Relaxed structures from a DFT study of Ru(CH2CHCHCH) adsorbed on Ru(10-11)

They can include metastable forms and reference structures, such as a clean host or a free molecule. Learned potentials proposed many of the starting structures, and made any amorphous part.

A slab (C4H5Ru57), relaxed in rev-vdW-DF2 with the first 28 atoms held:
66
Lattice="9.7555 0 0 -4.8777 9.4871 0 0 0 22.5" pbc="T T F"
Ru 3.493 0 6
Ru 8.371 1.355 6
Ru 3.493 2.711 6
Ru -1.385 4.066 6
Ru 3.493 5.421 6
Ru -1.385 6.777 6
Ru 3.493 8.132 6
Ru 0.866 0 6.343
Ru 5.743 1.355 6.343
Ru 0.866 2.711 6.343
Ru 5.744 4.066 6.343
Ru 0.866 5.421 6.343
Ru 5.744 6.777 6.343
Ru 0.866 8.132 6.343
Ru 7.241 0 8.058
Ru 2.363 1.355 8.058
Ru 7.241 2.711 8.058
Ru 2.363 4.066 8.058
Ru -2.515 5.421 8.058
Ru 2.363 6.777 8.058
Ru -2.515 8.132 8.058
Ru 4.614 0 8.401
Ru -0.264 1.355 8.401
Ru 4.614 2.711 8.401
Ru -0.264 4.066 8.401
Ru 4.614 5.421 8.401
Ru -0.264 6.777 8.401
Ru 4.614 8.132 8.401
Ru 6.121 1.363 10.118
Ru 6.094 4.079 10.146
Ru 1.231 5.425 10.129
Ru 1.237 0.006 10.151
Ru 1.223 2.703 10.159
Ru 6.104 6.796 10.162
Ru 1.238 8.14 10.16
Ru 8.354 0.014 10.479
Ru 3.493 1.358 10.48
Ru 8.35 2.722 10.478
Ru 3.468 4.074 10.486
Ru -1.403 5.43 10.472
Ru 3.46 6.788 10.486
Ru -1.395 8.141 10.492
Ru 0.148 1.382 12.133
Ru 5.026 2.71 12.121
Ru 0.131 4.076 12.128
Ru 4.99 5.423 12.144
Ru 5.033 8.12 12.13
Ru 4.99 0.066 12.207
Ru 0.094 6.724 12.193
Ru 2.345 2.723 12.431
Ru 7.207 4.084 12.421
Ru 2.328 5.412 12.423
Ru 2.37 0.061 12.498
Ru 7.253 1.44 12.491
Ru -2.529 6.699 12.494
Ru 2.382 8.102 12.521
C 7.94 0.082 13.889
Ru -1.011 8.154 13.909
H 9 0.063 14.217
C 2.14 8.759 14.645
H 5.516 0.82 14.831
C 0.804 9.233 14.981
H 2.542 7.971 15.297
C -0.133 8.535 15.796
H 0.165 7.58 16.247
H -0.856 9.123 16.372

A slab (C4H5Ru57), relaxed in rev-vdW-DF2 with the first 28 atoms held:
66
Lattice="9.7555 0 0 -4.8777 9.4871 0 0 0 22.5" pbc="T T F"
Ru 3.493 0 6
Ru 8.371 1.355 6
Ru 3.493 2.711 6
Ru -1.385 4.066 6
Ru 3.493 5.421 6
Ru -1.385 6.777 6
Ru 3.493 8.132 6
Ru 0.866 0 6.343
Ru 5.743 1.355 6.343
Ru 0.866 2.711 6.343
Ru 5.744 4.066 6.343
Ru 0.866 5.421 6.343
Ru 5.744 6.777 6.343
Ru 0.866 8.132 6.343
Ru 7.241 0 8.058
Ru 2.363 1.355 8.058
Ru 7.241 2.711 8.058
Ru 2.363 4.066 8.058
Ru -2.515 5.421 8.058
Ru 2.363 6.777 8.058
Ru -2.515 8.132 8.058
Ru 4.614 0 8.401
Ru -0.264 1.355 8.401
Ru 4.614 2.711 8.401
Ru -0.264 4.066 8.401
Ru 4.614 5.421 8.401
Ru -0.264 6.777 8.401
Ru 4.614 8.132 8.401
Ru 6.114 1.37 10.122
Ru 6.087 4.082 10.144
Ru 1.231 5.415 10.125
Ru 1.232 0.002 10.154
Ru 1.202 2.705 10.159
Ru 6.11 6.787 10.154
Ru 1.231 8.136 10.15
Ru 8.366 0.001 10.498
Ru 3.472 1.359 10.48
Ru 8.355 2.714 10.486
Ru 3.465 4.065 10.492
Ru -1.4 5.427 10.479
Ru 3.47 6.78 10.484
Ru -1.408 8.14 10.487
Ru 5.005 2.721 12.138
Ru 0.132 4.078 12.138
Ru 5.013 5.433 12.14
Ru 5.001 0.072 12.17
Ru 0.108 1.375 12.187
Ru 0.129 6.713 12.175
Ru 5 8.147 12.189
Ru 7.193 1.387 12.417
Ru 2.354 2.765 12.417
Ru 7.203 4.074 12.419
Ru 2.352 5.423 12.428
Ru 2.312 8.137 12.447
Ru 2.422 0.088 12.543
Ru -2.473 6.689 12.501
C -4.248 9.363 13.75
Ru -0.858 8.061 13.931
H -0.059 0.818 13.986
C -3.209 9.287 14.722
H -3.22 7.129 15.075
C -2.61 8.036 15.179
H 1.892 0.697 15.315
C -1.419 8.016 15.976
H -1.147 7.099 16.505
H -1.076 8.943 16.452

A slab (C4H5Ru57), relaxed in rev-vdW-DF2 with the first 28 atoms held:
66
Lattice="9.7555 0 0 -4.8777 9.4871 0 0 0 22.5" pbc="T T F"
Ru 3.493 0 6
Ru 8.371 1.355 6
Ru 3.493 2.711 6
Ru -1.385 4.066 6
Ru 3.493 5.421 6
Ru -1.385 6.777 6
Ru 3.493 8.132 6
Ru 0.866 0 6.343
Ru 5.743 1.355 6.343
Ru 0.866 2.711 6.343
Ru 5.744 4.066 6.343
Ru 0.866 5.421 6.343
Ru 5.744 6.777 6.343
Ru 0.866 8.132 6.343
Ru 7.241 0 8.058
Ru 2.363 1.355 8.058
Ru 7.241 2.711 8.058
Ru 2.363 4.066 8.058
Ru -2.515 5.421 8.058
Ru 2.363 6.777 8.058
Ru -2.515 8.132 8.058
Ru 4.614 0 8.401
Ru -0.264 1.355 8.401
Ru 4.614 2.711 8.401
Ru -0.264 4.066 8.401
Ru 4.614 5.421 8.401
Ru -0.264 6.777 8.401
Ru 4.614 8.132 8.401
Ru 6.122 4.086 10.122
Ru 1.221 5.424 10.144
Ru 1.228 8.133 10.126
Ru 1.228 0.014 10.157
Ru 6.107 1.35 10.151
Ru 1.231 2.712 10.16
Ru 6.109 6.773 10.162
Ru -1.385 5.405 10.448
Ru 3.475 1.367 10.485
Ru 8.347 2.718 10.484
Ru 3.473 4.064 10.482
Ru 3.484 6.785 10.488
Ru -1.415 8.138 10.484
Ru 3.488 9.476 10.492
Ru 0.112 1.406 12.136
Ru 0.118 4.082 12.139
Ru 4.984 5.387 12.132
Ru 0.116 6.781 12.131
Ru 4.98 0.007 12.183
Ru 5.038 2.732 12.173
Ru 4.975 8.132 12.194
Ru 7.231 1.355 12.446
Ru 7.224 4.098 12.426
Ru 2.323 5.429 12.414
Ru 2.314 8.133 12.411
Ru 2.384 2.773 12.51
Ru -2.524 6.751 12.497
Ru -2.542 9.476 12.524
C -3.363 7.967 13.88
Ru 3.891 1.414 13.983
H 5.227 7.841 14.055
C -2.874 8.997 14.749
H -0.826 8.299 15.018
H 1.261 0.157 15.233
C -1.508 9.131 15.217
C 3.784 0.749 16.013
H 4.759 0.713 16.505
H 3.033 1.373 16.513

A slab (C4H5Ru57), relaxed in rev-vdW-DF2 with the first 28 atoms held:
66
Lattice="9.7555 0 0 -4.8777 9.4871 0 0 0 22.5" pbc="T T F"
Ru 3.493 0 6
Ru 8.371 1.355 6
Ru 3.493 2.711 6
Ru -1.385 4.066 6
Ru 3.493 5.421 6
Ru -1.385 6.777 6
Ru 3.493 8.132 6
Ru 0.866 0 6.343
Ru 5.743 1.355 6.343
Ru 0.866 2.711 6.343
Ru 5.744 4.066 6.343
Ru 0.866 5.421 6.343
Ru 5.744 6.777 6.343
Ru 0.866 8.132 6.343
Ru 7.241 0 8.058
Ru 2.363 1.355 8.058
Ru 7.241 2.711 8.058
Ru 2.363 4.066 8.058
Ru -2.515 5.421 8.058
Ru 2.363 6.777 8.058
Ru -2.515 8.132 8.058
Ru 4.614 0 8.401
Ru -0.264 1.355 8.401
Ru 4.614 2.711 8.401
Ru -0.264 4.066 8.401
Ru 4.614 5.421 8.401
Ru -0.264 6.777 8.401
Ru 4.614 8.132 8.401
Ru 1.235 0.011 10.122
Ru 6.095 1.355 10.144
Ru 1.218 2.73 10.148
Ru 1.235 5.43 10.148
Ru 6.113 6.784 10.146
Ru 6.121 4.067 10.154
Ru 1.238 8.127 10.155
Ru 8.35 0.011 10.477
Ru 3.47 1.361 10.48
Ru 8.349 2.712 10.479
Ru 3.489 4.075 10.474
Ru -1.41 5.437 10.485
Ru 3.5 6.77 10.505
Ru -1.403 8.142 10.472
Ru 0.121 1.365 12.127
Ru 5.002 2.691 12.117
Ru 0.145 4.07 12.129
Ru 0.149 6.798 12.123
Ru 0.106 9.479 12.143
Ru 4.994 8.235 12.197
Ru 4.988 5.305 12.25
Ru 2.346 0.036 12.425
Ru 7.197 1.335 12.414
Ru 2.335 2.724 12.418
Ru 7.267 4.028 12.512
Ru 2.341 5.382 12.488
Ru -2.523 6.853 12.515
Ru 2.34 8.212 12.503
Ru 3.993 6.783 13.857
C -2.084 5.544 14.012
C 6.69 4.646 14.533
H -1.08 5.531 14.463
C 5.247 4.961 14.728
H 4.611 4.072 14.81
H 7.033 3.87 15.24
C 4.851 6.067 15.591
H 5.638 6.735 15.962
H 4.033 5.873 16.298

A slab (C4H5Ru57), relaxed in rev-vdW-DF2 with the first 28 atoms held:
66
Lattice="9.7555 0 0 -4.8777 9.4871 0 0 0 22.5" pbc="T T F"
Ru 3.493 0 6
Ru 8.371 1.355 6
Ru 3.493 2.711 6
Ru -1.385 4.066 6
Ru 3.493 5.421 6
Ru -1.385 6.777 6
Ru 3.493 8.132 6
Ru 0.866 0 6.343
Ru 5.743 1.355 6.343
Ru 0.866 2.711 6.343
Ru 5.744 4.066 6.343
Ru 0.866 5.421 6.343
Ru 5.744 6.777 6.343
Ru 0.866 8.132 6.343
Ru 7.241 0 8.058
Ru 2.363 1.355 8.058
Ru 7.241 2.711 8.058
Ru 2.363 4.066 8.058
Ru -2.515 5.421 8.058
Ru 2.363 6.777 8.058
Ru -2.515 8.132 8.058
Ru 4.614 0 8.401
Ru -0.264 1.355 8.401
Ru 4.614 2.711 8.401
Ru -0.264 4.066 8.401
Ru 4.614 5.421 8.401
Ru -0.264 6.777 8.401
Ru 4.614 8.132 8.401
Ru 1.236 0.013 10.132
Ru 6.102 1.369 10.134
Ru 6.113 4.07 10.149
Ru 1.229 5.435 10.148
Ru 1.222 8.138 10.147
Ru 1.234 2.706 10.171
Ru 6.093 6.776 10.152
Ru 3.498 1.337 10.444
Ru 8.361 0.001 10.469
Ru -1.397 2.718 10.495
Ru 3.477 4.067 10.485
Ru -1.382 5.413 10.491
Ru 3.474 6.786 10.475
Ru -1.409 8.134 10.482
Ru 4.986 0.007 12.139
Ru 5.036 2.708 12.142
Ru 5.006 5.436 12.141
Ru 0.109 6.809 12.142
Ru 5.012 8.145 12.137
Ru 0.097 1.359 12.206
Ru 0.161 4.092 12.246
Ru 2.32 0.034 12.421
Ru -2.544 6.803 12.42
Ru 2.331 8.135 12.415
Ru 7.202 1.24 12.485
Ru 2.395 2.71 12.502
Ru 7.237 4.187 12.467
Ru 2.387 5.47 12.463
C 1.577 3.994 13.87
Ru -1.35 2.628 13.98
H 2.182 4.95 14.241
C 0.57 3.747 14.88
H 0.931 1.635 15.224
H 0.115 4.631 15.349
C 0.263 2.475 15.437
C -1.005 2.272 16.064
H 8.503 1.282 16.449
H -1.491 3.108 16.583
